Relaxed crystal structures

Nd3HoZr4O14 (R-3m), relaxed in r2SCAN:
{"group": "R-3m", "cell": {"a": 7.529, "c": 18.434}, "sites": [["Nd", "9d", 0.5, 0, 0.5], ["Ho", "3a", 0, 0, 0], ["Zr", "3b", 0, 0, 0.5], ["Zr", "9e", 0.5, 0, 0], ["O", "6c", 0, 0, 0.1199], ["O", "18h", 0.1407, 0.8593, 0.4454], ["O", "18h", 0.1416, 0.8584, 0.6942]]}
